Relaxed crystal structures

K3In2Te4 (Pnnm), relaxed in r2SCAN:
{"group": "Pnnm", "cell": {"a": 7.567, "b": 18.212, "c": 5.117}, "sites": [["K", "2a", 0, 0, 0], ["K", "4g", 0.2519, 0.1977, 0], ["In", "4g", 0.1365, 0.4112, 0], ["Te", "4g", 0.2376, 0.5639, 0], ["Te", "4g", 0.269, 0.8423, 0]]}

K3In2Te4 (P-1), relaxed in r2SCAN:
{"group": "P-1", "cell": {"a": 8.262, "b": 9.589, "c": 12.127, "alpha": 63.02, "beta": 84.94, "gamma": 66.1}, "sites": [["K", "2i", 0.7023, 0.4053, 0.8539], ["K", "2i", 0.5644, 0.0526, 0.2891], ["K", "2i", 0.7821, 0.5231, 0.388], ["In", "2i", 0.032, 0.0312, 0.1355], ["In", "2i", 0.0802, 0.0852, 0.4023], ["Te", "2i", 0.1706, 0.1227, 0.9034], ["Te", "2i", 0.8129, 0.3117, 0.1774], ["Te", "2i", 0.3064, 0.817, 0.3323], ["Te", "2i", 0.2398, 0.2809, 0.4169]]}

Cr2Si2O7 (C2/m), relaxed in r2SCAN:
{"group": "C2/m", "cell": {"a": 6.166, "b": 8.232, "c": 4.624, "beta": 101.51}, "sites": [["Cr", "4g", 0, 0.3156, 0], ["Si", "4i", 0.2321, 0, 0.4045], ["O", "2c", 0, 0, 0.5], ["O", "4i", 0.3992, 0, 0.7304], ["O", "8j", 0.2404, 0.1653, 0.2116]]}
